Relaxed point defects in Lu2Zr2O7 (C2/m)

Each is one defect in a periodic cell, named by the atoms that it adds and removes. Nearby atoms may have rearranged, and its site needn't be the most stable one. Unless it was free, the lattice is the bulk crystal's, which may come from another functional.

O in place of one Lu atom (Lu11O43Zr12, charge -5), loosely relaxed in r2SCAN:
66
Lattice="-0.978 9.2741 5.4508 -0.978 -9.2741 5.4508 10.2846 4.637 0.0316" pbc="T T T"
O 1.574 1.58 0.94
O 4.815 2.887 1.077
O 3.668 -0.088 1.421
O 6.888 4.548 1.398
Zr 1.336 0.091 2.082
Zr 4.711 4.539 2.151
O 9.72 4.397 2.527
O 2.868 4.428 2.688
O 6.376 0.078 2.76
O -0.32 2.933 3.111
Zr 1.084 -4.68 3.206
Zr 4.501 0.058 3.245
Zr 7.913 4.649 3.204
Zr 0.987 4.562 3.336
O 9.274 0.126 3.857
O 2.257 0.106 3.952
O 5.698 4.605 3.956
O 7.489 -2.794 4.161
O 9.021 9.549 4.155
O 4.427 1.759 4.279
O 1.018 6.395 4.266
O 4.596 7.603 4.276
O 1.107 -3.097 4.449
O 4.393 -1.569 4.367
O 7.885 3.063 4.405
O 7.919 6.135 4.464
O 1.367 3.534 5.052
Lu -0.889 2.931 5.236
Lu 5.742 -2.911 5.424
Lu 2.384 -1.724 5.41
Lu 9.276 1.658 5.409
Lu 5.922 6.329 5.413
Lu 2.47 7.472 5.394
Lu 5.878 12.121 5.427
Lu 2.458 1.806 5.462
Lu 5.917 2.778 5.48
Lu -0.979 6.498 5.476
O 7.123 1.242 6.24
O 0.38 1.472 6.293
O 3.658 -3.117 6.448
O 0.361 -1.548 6.443
O 3.925 6.205 6.41
O 0.536 7.648 6.544
O 7.263 7.598 6.501
O 7.246 10.892 6.531
O 3.917 2.823 6.69
O -0.844 4.644 6.84
O 2.654 -0.002 6.88
O 6.035 4.567 6.894
O -0.89 -4.266 7.018
O 6.597 -1.928 6.991
Zr 0.375 0.022 7.613
Zr 3.768 4.591 7.567
Zr 7.278 9.228 7.61
Zr 7.437 -0.297 7.655
O 1.94 5.024 7.992
O -1.474 0.139 8.214
O 5.582 0.274 8.378
Zr 3.713 0.005 8.663
Zr 6.912 4.821 8.767
O 0.554 2.837 9.294
O 1.404 -0.089 9.414
O 4.633 4.526 9.397
O 3.524 1.592 9.808
O 6.967 3.28 10.022
Lu 1.466 1.697 10.792

O in place of one Lu atom (Lu11O43Zr12, charge +2, atomic moments summing to 0.8 μB), loosely relaxed in r2SCAN:
66
Lattice="-0.978 9.2741 5.4508 -0.978 -9.2741 5.4508 10.2846 4.637 0.0316" pbc="T T T"
O 1.831 1.623 1.077
O 4.974 2.918 1.104
O 3.562 0.043 1.429
O 6.929 4.707 1.501
Zr 1.319 -0.025 2.2
Zr 4.751 4.54 2.24
O 9.7 4.817 2.451
O 2.919 4.414 2.821
O 6.364 -0.02 2.877
Zr 1.005 -4.498 3.261
Zr 4.47 0.028 3.303
Zr 1.051 4.625 3.288
Zr 7.924 4.615 3.308
O 2.22 0.043 4.007
O 9.268 0.055 3.97
O 5.737 4.624 4.045
O 9.048 9.333 4.099
O 0.941 -2.827 4.303
O 4.313 -1.633 4.378
O 4.423 1.655 4.397
O 0.925 2.974 4.359
O 7.89 2.962 4.394
O 7.913 6.227 4.44
O 1.053 6.279 4.39
O 4.529 7.563 4.362
O 7.714 -2.738 4.5
Lu 2.48 7.496 5.443
O 8.348 -2.032 5.473
Lu 2.319 -1.702 5.477
Lu 9.27 1.716 5.506
Lu 2.388 1.808 5.458
Lu 5.823 2.892 5.47
Lu -0.941 6.422 5.488
Lu 5.9 6.379 5.506
Lu 9.274 7.516 5.525
Lu 5.969 12.177 5.498
Lu 5.527 -2.882 5.561
O 7.333 -1.67 6.343
O 3.614 -3.095 6.556
O 0.312 -1.594 6.599
O 0.405 1.649 6.56
O 3.8 3.063 6.559
O 3.833 6.271 6.611
O 0.494 7.567 6.647
O 7.259 7.646 6.621
O 7.334 10.997 6.628
O 7.192 1.782 6.719
O 2.567 0.024 6.9
O -0.796 4.674 6.874
O -0.995 -4.531 7.024
O 6.042 4.618 6.979
O 5.427 -0.58 7.741
Zr 0.402 0.048 7.695
Zr 7.299 0.117 7.699
Zr 3.801 4.652 7.714
Zr 7.236 9.315 7.701
O -1.412 0.272 8.483
O 2.009 4.56 8.529
Zr 3.677 -0.144 8.626
Zr 6.996 4.635 8.748
O 1.502 -0.052 9.433
O 4.862 4.766 9.534
O 0.504 2.959 9.577
O 3.812 1.505 9.754
O 6.968 2.996 9.777
Lu 1.768 1.69 10.798

O in place of one Lu atom (Lu11O43Zr12, charge -2, atomic moments summing to 0.9 μB), loosely relaxed in r2SCAN:
66
Lattice="-0.978 9.2741 5.4508 -0.978 -9.2741 5.4508 10.2846 4.637 0.0316" pbc="T T T"
O 4.817 2.952 1.127
O 3.48 0.019 1.436
O 6.938 4.582 1.446
O 1.663 2.092 1.451
Zr 1.322 -0.022 2.174
Zr 4.757 4.611 2.191
O 6.317 0.093 2.676
O 9.767 4.705 2.696
O 2.936 4.61 2.857
Zr 1.084 -4.615 3.232
Zr 4.481 0.022 3.257
Zr 1.029 4.657 3.291
Zr 7.89 4.678 3.27
O 9.274 0.17 3.886
O 2.247 -0.006 3.99
O 5.731 4.644 4.005
O 9.143 9.271 4.063
O 7.572 -2.848 4.205
O 4.412 1.672 4.34
O 0.991 2.945 4.312
O 4.52 7.582 4.309
O 4.433 -1.586 4.395
O 7.924 3.077 4.413
O 1.029 6.311 4.392
O 7.9 6.262 4.426
O 1.119 -3.054 4.476
Lu 2.408 1.776 5.435
Lu 5.827 -2.881 5.458
Lu 2.42 -1.738 5.48
Lu 9.289 1.679 5.46
Lu 5.849 2.875 5.456
Lu 5.899 6.386 5.48
Lu 2.456 7.494 5.482
Lu 9.297 7.513 5.481
Lu 9.26 11.029 5.47
Lu 5.887 12.135 5.462
O 0.132 -7.927 5.88
O 7.146 1.437 6.308
O 0.376 -1.581 6.529
O 0.429 1.632 6.511
O 3.765 3.061 6.509
O 7.269 10.879 6.54
O 3.762 -3.022 6.552
O 3.966 6.416 6.596
O 0.39 7.601 6.597
O 7.286 7.572 6.593
O -0.866 4.609 6.834
O 6.84 -1.831 6.949
O 2.628 0.028 6.9
O 5.985 4.608 6.903
O -0.928 -4.466 7.027
Zr 7.255 -0.09 7.609
Zr 3.736 4.711 7.612
Zr 0.37 0.029 7.662
Zr 7.25 9.238 7.671
O 1.847 5.085 7.778
O 8.8 4.726 8.241
O 5.473 0.347 8.401
Zr 3.608 -0.019 8.71
Zr 6.904 4.775 8.761
O 1.375 -0.07 9.467
O 0.617 2.989 9.465
O 4.599 4.562 9.453
O 3.505 1.593 9.861
O 6.94 3.154 9.941
Lu 1.575 1.757 10.8

O in place of one Lu atom (Lu11O43Zr12, charge -4, atomic moments summing to 0.9 μB), relaxed in r2SCAN:
66
Lattice="-0.978 9.2741 5.4508 -0.978 -9.2741 5.4508 10.2846 4.637 0.0316" pbc="T T T"
O 4.798 2.99 1.148
O 3.609 -0.148 1.422
O 6.953 4.598 1.449
O 2.027 2.109 1.882
Zr 1.356 0.129 2.008
Zr 4.761 4.637 2.195
O -0.484 0.052 2.71
O 6.33 0.126 2.766
O 2.979 4.856 2.945
Zr 1.081 -4.604 3.234
Zr 1.061 4.61 3.241
Zr 4.441 0.044 3.256
Zr 7.943 4.684 3.259
O 9.259 0.226 3.874
O 2.289 0.011 3.987
O 5.749 4.646 4.008
O 7.503 -2.819 4.128
O 9.117 9.244 4.057
O 4.422 1.725 4.327
O 0.951 6.302 4.3
O 4.594 7.627 4.308
O 4.449 -1.584 4.376
O 7.926 3.084 4.417
O 7.911 6.278 4.413
O 1.132 -3.089 4.526
O 1.014 3.063 4.473
Lu 5.817 -2.876 5.444
Lu 2.425 -1.709 5.445
Lu 2.411 1.75 5.404
Lu 5.854 2.883 5.445
Lu 2.4 7.458 5.445
Lu 2.312 -7.524 5.494
Lu 9.291 1.697 5.466
Lu 5.896 6.376 5.46
Lu 9.296 7.527 5.5
Lu 9.286 11.047 5.478
Lu 5.823 12.131 5.467
O 0.259 -8.373 5.627
O 7.148 1.473 6.327
O 3.766 -3.036 6.493
O 0.388 -1.576 6.51
O 0.421 1.613 6.509
O 3.921 6.288 6.465
O 7.232 10.872 6.522
O 3.78 2.987 6.55
O 0.427 7.535 6.607
O 7.258 7.586 6.589
O -0.88 4.616 6.834
O 6.784 -1.778 6.93
O 2.626 0.03 6.9
O 5.977 4.594 6.916
O -0.961 -4.447 7.014
Zr 7.221 -0.052 7.631
Zr 3.745 4.66 7.599
Zr 0.358 0.017 7.663
Zr 7.223 9.254 7.67
O 1.866 5.039 7.82
O 8.744 4.7 8.087
O 5.441 0.437 8.389
Zr 3.563 0.043 8.749
Zr 6.905 4.772 8.773
O 1.382 -0.12 9.425
O 4.596 4.533 9.45
O 0.575 3.004 9.458
O 3.414 1.598 9.935
O 6.935 3.161 9.958

O in place of one Zr atom (Lu12O43Zr11, charge +2), loosely relaxed in r2SCAN:
66
Lattice="-0.978 9.2741 5.4508 -0.978 -9.2741 5.4508 10.2846 4.637 0.0316" pbc="T T T"
O 1.247 1.152 0.907
O 4.775 3.034 1.132
O 3.838 -0.018 1.348
O 6.999 4.661 1.46
O 0.838 -0.028 1.663
O 9.669 4.584 1.662
Zr 4.797 4.655 2.256
O 6.341 -0.027 3.043
O 2.998 4.86 3.006
Zr 8.04 4.647 3.233
Zr 4.351 0.058 3.273
Zr 1.065 -4.768 3.376
Zr 1.084 4.761 3.426
O 5.95 4.633 3.989
O 9.154 -0.088 4.123
O 9.143 9.363 4.122
O 2.392 0.013 4.191
O 4.42 1.822 4.248
O 7.831 -2.948 4.341
O 4.408 -1.655 4.347
O 8.138 3.034 4.318
O 1.086 -3.103 4.413
O 1.036 3.07 4.42
O 8.121 6.227 4.373
O 4.531 7.609 4.376
O 0.991 -6.337 4.635
O 0.971 6.315 4.697
Lu 5.931 2.861 5.438
Lu 2.52 -7.598 5.47
Lu -0.934 -2.945 5.487
Lu 5.841 -2.854 5.453
Lu 2.421 -1.776 5.476
Lu 2.425 1.791 5.476
Lu -0.965 2.952 5.524
Lu 5.924 6.36 5.481
Lu 2.566 7.549 5.471
Lu 5.831 12.171 5.486
Lu 9.197 -1.827 5.558
Lu 9.158 11.083 5.585
O 0.295 8.075 6.337
O 7.322 1.605 6.498
O 3.889 6.219 6.547
O 3.846 -2.988 6.576
O 0.44 -1.677 6.579
O 7.24 -1.662 6.624
O 0.436 1.708 6.618
O 3.944 2.905 6.561
O 7.254 7.651 6.564
O 7.153 10.897 6.643
O 2.58 0.001 6.921
O 6.043 4.595 6.905
O -0.804 -4.685 7.016
O -0.905 4.685 7.014
Zr 0.391 0.006 7.649
Zr 3.799 4.57 7.636
Zr 7.277 0.014 7.692
Zr 7.17 9.244 7.76
O 1.914 4.424 8.133
O 5.41 0.058 8.205
O 8.809 4.623 8.226
Zr 3.55 -0.005 8.724
Zr 6.937 4.628 8.755
O 1.368 -0.03 9.438
O 4.717 4.649 9.474
O 3.477 1.65 9.831
O 6.833 2.955 9.825

O in place of one Zr atom (Lu12O43Zr11, charge -2), loosely relaxed in r2SCAN:
66
Lattice="-0.978 9.2741 5.4508 -0.978 -9.2741 5.4508 10.2846 4.637 0.0316" pbc="T T T"
Lu 3.293 1.813 0.233
O 4.795 3.141 1.085
O 3.756 -0.027 1.339
O 1.673 2.509 1.421
O 7.048 4.666 1.447
O 0.716 -0.225 1.504
Zr 4.842 4.747 2.222
O -0.398 -0.477 2.375
O 6.332 -0.075 2.967
O 3.053 4.957 2.96
Zr 1.158 4.57 3.246
Zr 8.094 4.576 3.212
Zr 1.057 -4.771 3.284
Zr 4.299 -0.025 3.268
O 5.903 4.666 3.988
O 9.15 9.239 4.031
O 9.174 -0.02 4.072
O 2.439 -0.023 4.23
O 4.455 -1.784 4.253
O 4.475 1.733 4.267
O 7.96 2.956 4.305
O 8.104 6.188 4.353
O 4.506 7.647 4.417
O 1.126 -3.222 4.528
O 7.996 -3.071 4.47
O 1.073 3.053 4.475
O 0.999 6.177 4.494
Lu 5.912 -2.837 5.426
Lu 2.461 -1.758 5.449
Lu 2.47 1.723 5.444
Lu 5.88 2.881 5.401
Lu -0.939 -2.874 5.453
Lu -0.946 2.892 5.473
Lu 5.903 6.374 5.458
Lu 2.456 7.536 5.461
Lu 9.207 10.964 5.462
Lu 5.827 12.17 5.473
Lu -0.89 -6.362 5.581
O 0.25 7.766 6.419
O 0.425 -1.573 6.49
O 7.241 1.681 6.524
O 3.869 6.219 6.492
O 3.964 -2.875 6.612
O 7.281 -1.601 6.578
O 0.419 1.674 6.587
O 3.922 2.952 6.567
O 7.259 7.622 6.555
O 7.16 10.854 6.569
O -0.897 -4.489 6.94
O -0.89 4.644 6.924
O 6.039 4.647 6.909
O 2.584 0.016 6.995
Zr 3.816 4.612 7.631
Zr 0.405 0.029 7.662
Zr 7.234 0.055 7.654
Zr 7.143 9.24 7.732
O 1.929 4.582 8.102
O 8.802 4.497 8.171
O 5.388 0.041 8.272
Zr 3.502 0.051 8.808
Zr 6.963 4.607 8.762
O 1.31 -0.029 9.493
O 4.765 4.651 9.464
O -0.027 2.756 9.636
O 3.444 1.716 9.848
O 6.853 2.918 9.802

O in place of one Zr atom (Lu12O43Zr11, charge -4), loosely relaxed in r2SCAN:
66
Lattice="-0.978 9.2741 5.4508 -0.978 -9.2741 5.4508 10.2846 4.637 0.0316" pbc="T T T"
O 4.738 3.148 1.024
O 1.569 2.135 1.141
O 3.725 -0.028 1.309
O 6.927 4.71 1.428
O 0.358 -1.237 1.735
Zr 4.764 4.738 2.175
O 9.643 4.289 2.286
O 2.955 4.957 2.898
O 6.297 -0.027 2.988
Zr 4.272 0.046 3.226
Zr 7.994 4.651 3.197
Zr 1.037 4.854 3.316
O 9.148 0.149 4.036
O 5.814 4.656 3.966
O 9.142 9.317 4.04
O 2.418 0.06 4.215
O 4.443 1.821 4.206
O 4.438 -1.7 4.269
O 7.999 6.304 4.308
O 0.858 6.591 4.275
O 7.965 -2.969 4.387
O 7.955 3.08 4.407
O 4.436 7.567 4.431
O 1.118 -3.067 4.504
O 1.096 3.297 4.539
Lu 2.285 -7.42 5.45
Lu -0.846 -6.301 5.416
Lu -0.94 -2.836 5.436
Lu 5.888 -2.798 5.415
Lu 2.457 -1.673 5.445
Lu 2.427 1.808 5.402
Lu 5.876 2.886 5.401
Lu 5.876 6.353 5.465
Lu 9.286 7.581 5.482
Lu 5.872 12.188 5.496
Lu -0.914 6.46 5.744
Lu 2.386 7.416 5.682
O 0.394 1.626 6.434
O 7.274 -1.593 6.546
O 7.215 1.645 6.525
O 3.9 2.966 6.548
O 3.901 -2.855 6.599
O 0.439 -1.587 6.555
O 3.933 6.208 6.582
O 7.179 7.612 6.555
O 7.134 10.897 6.65
O -0.859 -4.501 6.927
O -1.03 4.554 6.914
O 6.046 4.589 6.924
O 1.047 6.163 6.94
O 2.586 0.072 6.99
Zr 0.407 0.056 7.646
Zr 7.225 0.024 7.663
Zr 3.817 4.58 7.691
Zr 7.136 9.246 7.74
O 8.791 4.651 8.101
O 5.36 -0.084 8.21
Zr 0.295 4.848 8.514
O 2.176 4.242 8.647
Zr 3.483 -0.027 8.83
Zr 6.98 4.628 8.789
O 1.314 0.047 9.468
O -0.036 3.005 9.501
O 4.839 4.673 9.477
O 3.609 1.616 9.874
O 6.951 3.014 9.929

O in place of one Zr atom (Lu12O43Zr11, charge +1, atomic moments summing to 0.8 μB), loosely relaxed in r2SCAN:
66
Lattice="-0.978 9.2741 5.4508 -0.978 -9.2741 5.4508 10.2846 4.637 0.0316" pbc="T T T"
O 1.241 1.163 0.888
O 4.774 3.033 1.128
O 3.843 -0.011 1.348
O 6.993 4.666 1.457
O 0.832 -0.024 1.654
O 9.657 4.593 1.661
Zr 4.797 4.648 2.252
O 2.989 4.844 2.986
O 6.395 -0.047 3.059
Zr 4.446 0.073 3.235
Zr 8.03 4.644 3.222
Zr 1.06 -4.769 3.376
Zr 1.083 4.749 3.427
O 5.942 4.63 3.994
O 9.161 -0.087 4.11
O 9.149 9.355 4.112
O 2.393 -0.028 4.189
O 7.817 -2.939 4.338
O 4.412 1.797 4.253
O 8.135 3.034 4.313
O 1.075 -3.114 4.429
O 4.345 -1.591 4.38
O 1.061 3.065 4.431
O 8.126 6.227 4.356
O 4.53 7.606 4.372
O 0.987 -6.344 4.622
O 0.981 6.306 4.691
Lu 5.91 2.857 5.442
Lu 2.52 -7.604 5.471
Lu -0.945 -2.947 5.486
Lu 5.819 -2.83 5.451
Lu 2.396 -1.821 5.536
Lu 9.191 -1.828 5.542
Lu 2.461 1.801 5.504
Lu -0.955 2.943 5.518
Lu 5.918 6.365 5.481
Lu 2.565 7.559 5.48
Lu 5.829 12.172 5.478
Lu 9.159 11.085 5.566
O 0.281 8.072 6.32
O 7.306 1.597 6.49
O 7.261 7.653 6.546
O 3.847 -2.998 6.588
O 0.411 -1.68 6.597
O 7.239 -1.663 6.626
O 0.433 1.697 6.615
O 3.949 2.924 6.585
O 3.897 6.231 6.553
O 7.169 10.909 6.637
O 2.579 -0.004 6.922
O 6.049 4.603 6.908
O -0.808 -4.687 7.011
O -0.884 4.68 7.003
Zr 0.383 0.007 7.653
Zr 7.274 0.012 7.691
Zr 3.802 4.59 7.651
Zr 7.196 9.25 7.737
O 1.917 4.445 8.148
O -1.474 -0.004 8.23
O 5.412 0.043 8.21
Zr 3.547 -0.006 8.725
Zr 6.934 4.637 8.762
O 1.37 -0.031 9.437
O 4.712 4.669 9.483
O 3.478 1.65 9.825
O 6.825 2.949 9.808

O in place of one Zr atom (Lu12O43Zr11, charge -1, atomic moments summing to 0.9 μB), loosely relaxed in r2SCAN:
66
Lattice="-0.978 9.2741 5.4508 -0.978 -9.2741 5.4508 10.2846 4.637 0.0316" pbc="T T T"
O 4.759 3.137 1.047
O 0.399 -0.158 1.325
O 3.835 -0.043 1.323
O 1.575 1.986 1.283
O 7.049 4.66 1.459
Zr 4.814 4.721 2.219
Zr 8.114 -0.024 2.303
O -0.344 -0.489 2.482
O 6.347 -0.034 3.042
O 3.011 4.915 2.952
Zr 1.07 -4.726 3.297
Zr 4.305 0.003 3.272
Zr 8.035 4.61 3.251
Zr 1.111 4.716 3.374
O 5.902 4.645 3.983
O 9.181 -0.036 4.083
O 9.149 9.316 4.063
O 2.43 0.004 4.2
O 4.46 1.775 4.249
O 1.013 -6.432 4.286
O 4.445 -1.747 4.275
O 7.954 -3.03 4.413
O 8.019 3.007 4.365
O 8.076 6.239 4.358
O 4.523 7.628 4.383
O 1.12 -3.163 4.496
O 1.066 3.114 4.478
O 0.985 6.278 4.618
Lu 5.885 -2.837 5.422
Lu 2.466 -1.739 5.439
Lu 2.468 1.753 5.421
Lu 5.9 2.851 5.418
Lu -0.939 -6.427 5.519
Lu -0.922 -2.913 5.475
Lu -0.958 2.928 5.498
Lu 5.92 6.368 5.461
Lu 2.545 7.554 5.465
Lu 9.172 11.02 5.521
Lu 5.822 12.176 5.477
Lu 2.422 -7.558 5.55
O 0.172 7.981 6.381
O 7.288 1.61 6.509
O 3.908 6.21 6.491
O 3.938 -2.904 6.611
O 7.319 -1.674 6.597
O 0.433 -1.628 6.55
O 0.403 1.664 6.563
O 3.943 2.925 6.584
O 7.252 7.633 6.575
O 7.151 10.884 6.608
O 6.064 4.616 6.899
O -0.895 4.675 6.944
O -0.809 -4.603 6.97
O 2.584 0.023 6.96
Zr 0.413 0.017 7.648
Zr 3.82 4.596 7.627
Zr 7.279 -0.002 7.656
O 1.92 4.604 8.047
O -1.456 -0.115 8.216
O 5.415 -0.013 8.194
Zr 3.545 0.024 8.747
Zr 6.961 4.607 8.751
O 1.355 -0.02 9.465
O 4.751 4.655 9.465
O 3.494 1.675 9.821
O 6.835 2.937 9.817

O in place of one Zr atom (Lu12O43Zr11, charge -3, atomic moments summing to 0.9 μB), loosely relaxed in r2SCAN:
66
Lattice="-0.978 9.2741 5.4508 -0.978 -9.2741 5.4508 10.2846 4.637 0.0316" pbc="T T T"
Lu 3.351 1.838 0.301
O 4.855 3.119 1.188
O 3.692 -0.038 1.322
O 7.07 4.678 1.44
O 1.89 2.874 1.684
O 9.804 5.706 1.959
Zr 4.939 4.735 2.306
O 6.258 -0.047 2.959
Zr 8.406 4.903 3.011
Zr 1.325 4.424 3.091
O 3.187 5.061 3.125
Zr 4.221 -0.082 3.251
Zr 0.944 -4.941 3.4
O 8.808 3.228 3.946
O 9.127 -0.021 4.053
O 5.913 4.526 4.093
O 8.976 9.245 4.051
O 4.38 -1.867 4.196
O 2.348 -0.103 4.213
O 4.365 1.655 4.311
O 0.805 -6.654 4.416
O 0.965 6.207 4.353
O 7.943 6.307 4.371
O 4.62 7.703 4.415
O 7.932 -3.043 4.505
O 1.036 3.116 4.543
O 1.184 -3.383 4.607
Lu -0.906 -2.866 5.352
Lu 5.87 -2.822 5.426
Lu 2.368 1.668 5.438
Lu 2.466 7.483 5.352
Lu 2.451 -1.833 5.479
Lu 5.66 2.874 5.497
Lu 5.919 6.317 5.477
Lu 9.283 7.546 5.508
Lu 9.265 10.9 5.454
Lu 5.848 12.157 5.512
Lu -0.998 -6.612 5.967
O 0.152 8.181 6.05
O 7.304 1.795 6.297
O 7.064 -1.405 6.542
O 3.789 6.18 6.476
O 7.171 10.787 6.535
O 0.467 -1.69 6.554
O 0.34 1.577 6.552
O 3.771 2.972 6.58
O 3.988 -2.871 6.666
O 7.221 7.529 6.672
O 0.627 7.165 6.855
O -0.979 -4.521 6.967
O 2.566 -0.009 6.991
O -0.904 4.56 6.969
O 5.939 4.61 6.976
Zr 7.212 0.229 7.614
Zr 0.37 -0.056 7.664
Zr 3.704 4.623 7.688
Zr 7.103 9.207 7.752
O 5.317 0.493 8.109
O 1.854 4.369 8.245
O 8.754 4.488 8.156
Zr 3.512 0.107 8.799
Zr 6.925 4.628 8.799
O 1.342 -0.03 9.452
O 4.717 4.627 9.488
O 6.873 2.934 9.831
O 3.374 1.721 9.941

Lu in place of one O atom (Lu13O41Zr12, charge +1, atomic moments summing to 1.3 μB), loosely relaxed in r2SCAN:
66
Lattice="-0.978 9.2741 5.4508 -0.978 -9.2741 5.4508 10.2846 4.637 0.0316" pbc="T T T"
O 4.615 3.056 1.199
O 3.61 -0.016 1.423
O 6.952 4.652 1.43
Zr 1.337 0.051 2.107
Zr 4.888 4.862 2.207
O 9.737 5.044 2.423
O 2.893 4.939 2.657
Lu 3.064 2.748 2.817
O 6.381 0.003 2.914
Zr 4.483 -0.131 3.246
Zr 7.985 4.697 3.242
Zr 0.976 4.833 3.238
Zr 1.067 -4.75 3.29
O 2.31 0.034 4.028
O 5.789 4.677 4.028
O 9.185 9.264 4.049
O 9.175 -0.081 4.064
O 4.395 -1.81 4.221
O 4.38 1.716 4.206
O 7.997 3.04 4.311
O 1.369 3.095 4.288
O 0.94 6.453 4.346
O 0.947 -6.418 4.382
O 1.079 -3.118 4.381
O 7.889 -2.992 4.355
O 7.912 6.283 4.409
O 4.479 7.567 4.406
Lu 5.874 -2.865 5.408
Lu 2.409 -1.774 5.408
Lu 9.295 1.721 5.431
Lu 5.895 2.884 5.418
Lu -0.985 -6.496 5.523
Lu 5.88 6.371 5.519
Lu 2.419 7.493 5.485
Lu 9.259 7.535 5.497
Lu 5.863 12.133 5.496
Lu 9.286 11.072 5.558
Lu 2.405 1.69 5.653
O 0.397 -1.67 6.486
O 7.232 -1.629 6.542
O 0.381 1.621 6.51
O 7.242 1.61 6.469
O 3.912 -2.769 6.563
O 3.937 2.889 6.555
O 3.797 6.203 6.562
O 7.276 7.644 6.569
O 7.252 10.94 6.647
O 0.452 7.541 6.69
O -0.903 -4.622 6.877
O 2.556 -0.059 6.935
O -0.862 4.625 6.914
O 6.001 4.592 6.915
Zr 0.345 -0.063 7.619
Zr 7.223 0.005 7.633
Zr 3.803 4.555 7.647
Zr 7.24 9.268 7.705
O 8.76 4.549 8.115
O 5.381 0.027 8.22
O 1.939 4.296 8.162
Zr 3.526 -0.075 8.762
Zr 6.936 4.602 8.765
O 1.338 -0.075 9.418
O 4.735 4.597 9.476
O 3.503 1.572 9.898
O 6.872 2.959 9.874
Lu 1.455 1.684 10.781

Lu in place of one O atom (Lu13O41Zr12, charge +3), loosely relaxed in r2SCAN:
66
Lattice="-0.978 9.2741 5.4508 -0.978 -9.2741 5.4508 10.2846 4.637 0.0316" pbc="T T T"
O 4.536 3.037 1.259
O 6.878 4.626 1.414
O 3.505 0.152 1.497
Zr 1.288 -0.074 2.21
Zr 4.866 4.857 2.162
O 9.679 4.895 2.36
Lu 2.947 2.494 2.716
O 2.919 4.634 2.68
O 6.392 -0.045 2.826
Zr 7.936 4.671 3.24
Zr 1.077 -4.719 3.301
Zr 4.54 -0.142 3.253
Zr 0.991 4.824 3.282
O 2.252 0.097 4.018
O 5.736 4.683 3.987
O 9.168 -0.053 4.071
O 9.257 9.254 4.064
O 4.356 1.707 4.168
O 1.377 3.028 4.192
O 1.064 -3.032 4.321
O 4.376 -1.781 4.278
O 7.957 3.045 4.338
O 1.024 6.443 4.335
O 0.938 -6.371 4.444
O 7.898 -3.014 4.385
O 7.904 6.265 4.39
O 4.442 7.558 4.386
Lu 5.881 -2.869 5.409
Lu 2.401 -1.745 5.424
Lu 9.287 1.747 5.441
Lu 5.884 2.891 5.418
Lu 5.938 12.129 5.443
Lu 9.248 -1.79 5.519
Lu 5.873 6.39 5.504
Lu 2.45 7.541 5.492
Lu 9.237 7.507 5.51
Lu 9.286 11.051 5.524
Lu 2.405 1.735 5.694
O 0.414 -1.686 6.526
O 7.218 -1.596 6.528
O 0.389 1.631 6.519
O 7.229 1.607 6.481
O 3.93 2.944 6.534
O 3.883 -2.768 6.613
O 3.795 6.29 6.63
O 0.452 7.591 6.588
O 7.291 7.641 6.561
O 7.298 10.949 6.626
O -0.862 -4.608 6.909
O 2.585 -0.037 6.936
O -0.836 4.627 6.92
O 5.999 4.616 6.887
Zr 0.357 -0.056 7.627
Zr 7.239 0.015 7.65
Zr 3.802 4.596 7.656
Zr 7.278 9.276 7.682
O 1.963 4.267 8.246
O 8.798 4.593 8.194
O 5.452 -0.007 8.382
Zr 6.938 4.614 8.729
Zr 3.563 -0.078 8.751
O 1.351 -0.034 9.438
O 4.759 4.613 9.465
O 6.899 2.949 9.823
O 3.535 1.602 9.866
Lu 1.533 1.742 10.683

Lu in place of one O atom (Lu13O41Zr12, charge +5), loosely relaxed in r2SCAN:
66
Lattice="-0.978 9.2741 5.4508 -0.978 -9.2741 5.4508 10.2846 4.637 0.0316" pbc="T T T"
O 4.576 2.92 1.041
O 6.973 4.547 1.425
O 3.052 0.09 1.767
Zr 4.914 4.679 2.135
Lu 2.921 2.27 2.447
O 2.931 4.465 2.464
O -0.398 0.126 2.595
O 6.303 -0.028 2.682
Zr 1.231 -0.891 2.769
Zr 1.088 4.784 3.233
Zr 1.011 -4.517 3.315
Zr 4.483 -0.242 3.268
Zr 7.99 4.683 3.252
O 1.407 2.864 3.949
O 1.094 -2.603 4.031
O 9.14 0.205 4.044
O 4.301 1.74 3.994
O 5.714 4.683 3.974
O 9.346 9.181 4.073
O 1.1 6.464 4.233
O 7.892 -2.93 4.283
O 2.357 -0.075 4.278
O 4.431 -1.789 4.422
O 7.878 3.098 4.395
O 7.882 6.27 4.384
O 4.336 7.633 4.564
O 0.85 -6.068 4.676
Lu 9.075 -1.537 5.344
Lu 5.771 2.931 5.4
Lu -0.961 6.337 5.378
Lu 5.884 6.431 5.442
Lu 6.088 12.142 5.374
Lu 5.92 -2.914 5.458
Lu 9.231 7.455 5.546
Lu 2.345 7.685 5.528
Lu 2.397 1.712 5.592
Lu 9.123 1.887 5.613
Lu 2.496 -1.785 5.673
O 3.785 3.089 6.425
O 7.234 -1.59 6.538
O 0.451 1.632 6.538
O 7.377 10.889 6.518
O 0.464 -1.738 6.592
O 7.104 1.617 6.563
O 7.293 7.622 6.577
O 3.987 -2.872 6.741
O 0.454 7.247 6.66
O -0.9 -4.572 6.917
O 5.861 4.693 6.865
O 3.518 6.413 6.857
O 2.64 -0.043 7.005
O -0.806 4.552 6.971
Zr 7.212 9.291 7.63
Zr 0.393 -0.042 7.66
Zr 7.224 -0.019 7.724
Zr 3.739 4.657 7.681
O 8.762 4.641 7.939
O 5.532 -0.394 8.569
O 1.946 4.102 8.63
Zr 6.944 4.683 8.64
Zr 3.635 -0.115 8.793
O 4.791 4.639 9.447
O 1.377 0.251 9.468
O 3.826 1.719 9.559
O 7.025 3.034 9.774
Lu 1.838 2.355 10.012
